Relaxed structures: Ti3ZnN2

In Ti3ZnN2, every Zn atom was replaced by Mg or Cu. Each began in the structure of Ti3ZnN2, and the atoms and the lattice relaxed within its symmetry.

Ti3ZnN2 (P63/mmc), relaxed in LDA (VASP):
{"group": "P6_3/mmc", "cell": {"a": 2.991, "c": 17.601}, "sites": [["N", "4f", "1/3", "2/3", 0.5703], ["Ti", "2a", 0, 0, 0], ["Ti", "4f", "1/3", "2/3", 0.1281], ["Zn", "2b", 0, 0, 0.25]]}

Ti3ZnN2 (P63/mmc), relaxed in SG4 (VASP):
{"group": "P6_3/mmc", "cell": {"a": 3.007, "c": 17.866}, "sites": [["N", "4f", "1/3", "2/3", 0.5698], ["Ti", "2a", 0, 0, 0], ["Ti", "4f", "1/3", "2/3", 0.1275], ["Zn", "2b", 0, 0, 0.25]]}

Ti3ZnN2 (P63/mmc), relaxed in r2SCAN+D3(BJ) (our DFT code):
{"group": "P6_3/mmc", "cell": {"a": 3.007, "c": 17.865}, "sites": [["N", "4f", "1/3", "2/3", 0.57], ["Ti", "2a", 0, 0, 0], ["Ti", "4f", "1/3", "2/3", 0.1288], ["Zn", "2b", 0, 0, 0.25]]}

Ti3ZnN2 (P63/mmc), relaxed in HSE06 (our DFT code):
{"group": "P6_3/mmc", "cell": {"a": 3.018, "c": 17.956}, "sites": [["N", "4f", "1/3", "2/3", 0.5695], ["Ti", "2a", 0, 0, 0], ["Ti", "4f", "1/3", "2/3", 0.1263], ["Zn", "2b", 0, 0, 0.25]]}

Ti3ZnN2 (P63/mmc), relaxed in HISS (our DFT code):
{"group": "P6_3/mmc", "cell": {"a": 3.005, "c": 17.91}, "sites": [["N", "4f", "1/3", "2/3", 0.5696], ["Ti", "2a", 0, 0, 0], ["Ti", "4f", "1/3", "2/3", 0.1265], ["Zn", "2b", 0, 0, 0.25]]}

Ti3MgN2 (P63/mmc), relaxed in PBEsol (our DFT code):
{"group": "P6_3/mmc", "cell": {"a": 3.041, "c": 19.005}, "sites": [["Mg", "2b", 0, 0, 0.25], ["N", "4f", "1/3", "2/3", 0.5651], ["Ti", "2a", 0, 0, 0], ["Ti", "4f", "1/3", "2/3", 0.1175]]}

Ti3MgN2 (P63/mmc), relaxed in LDA (VASP):
{"group": "P6_3/mmc", "cell": {"a": 3.022, "c": 18.803}, "sites": [["Mg", "2b", 0, 0, 0.25], ["N", "4f", "1/3", "2/3", 0.5653], ["Ti", "2a", 0, 0, 0], ["Ti", "4f", "1/3", "2/3", 0.1178]]}

Ti3MgN2 (P63/mmc), relaxed in SG4 (VASP):
{"group": "P6_3/mmc", "cell": {"a": 3.041, "c": 19.026}, "sites": [["Mg", "2b", 0, 0, 0.25], ["N", "4f", "1/3", "2/3", 0.565], ["Ti", "2a", 0, 0, 0], ["Ti", "4f", "1/3", "2/3", 0.1176]]}

Ti3MgN2 (P63/mmc), relaxed in r2SCAN+D3(BJ) (our DFT code):
{"group": "P6_3/mmc", "cell": {"a": 3.036, "c": 19.065}, "sites": [["Mg", "2b", 0, 0, 0.25], ["N", "4f", "1/3", "2/3", 0.5653], ["Ti", "2a", 0, 0, 0], ["Ti", "4f", "1/3", "2/3", 0.119]]}

Ti3MgN2 (P63/mmc), relaxed in HSE06 (our DFT code):
{"group": "P6_3/mmc", "cell": {"a": 3.043, "c": 19.068}, "sites": [["Mg", "2b", 0, 0, 0.25], ["N", "4f", "1/3", "2/3", 0.5652], ["Ti", "2a", 0, 0, 0], ["Ti", "4f", "1/3", "2/3", 0.1173]]}

Ti3MgN2 (P63/mmc), relaxed in HISS (our DFT code):
{"group": "P6_3/mmc", "cell": {"a": 3.031, "c": 19.055}, "sites": [["Mg", "2b", 0, 0, 0.25], ["N", "4f", "1/3", "2/3", 0.5652], ["Ti", "2a", 0, 0, 0], ["Ti", "4f", "1/3", "2/3", 0.1174]]}

Ti3CuN2 (P63/mmc), relaxed in PBEsol (our DFT code):
{"group": "P6_3/mmc", "cell": {"a": 2.984, "c": 17.486}, "sites": [["Cu", "2b", 0, 0, 0.25], ["N", "4f", "1/3", "2/3", 0.5712], ["Ti", "2a", 0, 0, 0], ["Ti", "4f", "1/3", "2/3", 0.1327]]}

Ti3CuN2 (P63/mmc), relaxed in LDA (VASP):
{"group": "P6_3/mmc", "cell": {"a": 2.967, "c": 17.265}, "sites": [["Cu", "2b", 0, 0, 0.25], ["N", "4f", "1/3", "2/3", 0.5717], ["Ti", "2a", 0, 0, 0], ["Ti", "4f", "1/3", "2/3", 0.1333]]}

Ti3CuN2 (P63/mmc), relaxed in SG4 (VASP):
{"group": "P6_3/mmc", "cell": {"a": 2.982, "c": 17.558}, "sites": [["Cu", "2b", 0, 0, 0.25], ["N", "4f", "1/3", "2/3", 0.5709], ["Ti", "2a", 0, 0, 0], ["Ti", "4f", "1/3", "2/3", 0.1323]]}

Ti3CuN2 (P63/mmc), relaxed in HSE06 (our DFT code):
{"group": "P6_3/mmc", "cell": {"a": 2.987, "c": 17.705}, "sites": [["Cu", "2b", 0, 0, 0.25], ["N", "4f", "1/3", "2/3", 0.5704], ["Ti", "2a", 0, 0, 0], ["Ti", "4f", "1/3", "2/3", 0.1315]]}

Ti3CuN2 (P63/mmc), relaxed in HISS (our DFT code):
{"group": "P6_3/mmc", "cell": {"a": 2.969, "c": 17.732}, "sites": [["Cu", "2b", 0, 0, 0.25], ["N", "4f", "1/3", "2/3", 0.5702], ["Ti", "2a", 0, 0, 0], ["Ti", "4f", "1/3", "2/3", 0.1319]]}

Ti3CuN2 (P63/mmc), held on the lattice of Ti3ZnN2, relaxed in r2SCAN (our DFT code):
{"group": "P6_3/mmc", "cell": {"a": 3.024, "c": 17.973}, "sites": [["Cu", "2b", 0, 0, 0.25], ["N", "4f", "1/3", "2/3", 0.5703], ["Ti", "2a", 0, 0, 0], ["Ti", "4f", "1/3", "2/3", 0.1318]]}

Ti3CuN2 (P63/mmc), held on the lattice of Ti3ZnN2, relaxed in PBEsol (our DFT code):
{"group": "P6_3/mmc", "cell": {"a": 3.009, "c": 17.816}, "sites": [["Cu", "2b", 0, 0, 0.25], ["N", "4f", "1/3", "2/3", 0.5706], ["Ti", "2a", 0, 0, 0], ["Ti", "4f", "1/3", "2/3", 0.131]]}

Ti3CuN2 (P63/mmc), held on the lattice of Ti3ZnN2, relaxed in LDA (VASP):
{"group": "P6_3/mmc", "cell": {"a": 2.991, "c": 17.601}, "sites": [["Cu", "2b", 0, 0, 0.25], ["N", "4f", "1/3", "2/3", 0.571], ["Ti", "2a", 0, 0, 0], ["Ti", "4f", "1/3", "2/3", 0.1315]]}

Ti3CuN2 (P63/mmc), held on the lattice of Ti3ZnN2, relaxed in SG4 (VASP):
{"group": "P6_3/mmc", "cell": {"a": 3.007, "c": 17.866}, "sites": [["Cu", "2b", 0, 0, 0.25], ["N", "4f", "1/3", "2/3", 0.5704], ["Ti", "2a", 0, 0, 0], ["Ti", "4f", "1/3", "2/3", 0.1306]]}

Ti3CuN2 (P63/mmc), held on the lattice of Ti3ZnN2, relaxed in HSE06 (our DFT code):
{"group": "P6_3/mmc", "cell": {"a": 3.018, "c": 17.954}, "sites": [["Cu", "2b", 0, 0, 0.25], ["N", "4f", "1/3", "2/3", 0.5698], ["Ti", "2a", 0, 0, 0], ["Ti", "4f", "1/3", "2/3", 0.1295]]}

Ti3CuN2 (P63/mmc), held on the lattice of Ti3ZnN2, relaxed in HISS (our DFT code):
{"group": "P6_3/mmc", "cell": {"a": 3.005, "c": 17.909}, "sites": [["Cu", "2b", 0, 0, 0.25], ["N", "4f", "1/3", "2/3", 0.5697], ["Ti", "2a", 0, 0, 0], ["Ti", "4f", "1/3", "2/3", 0.1299]]}
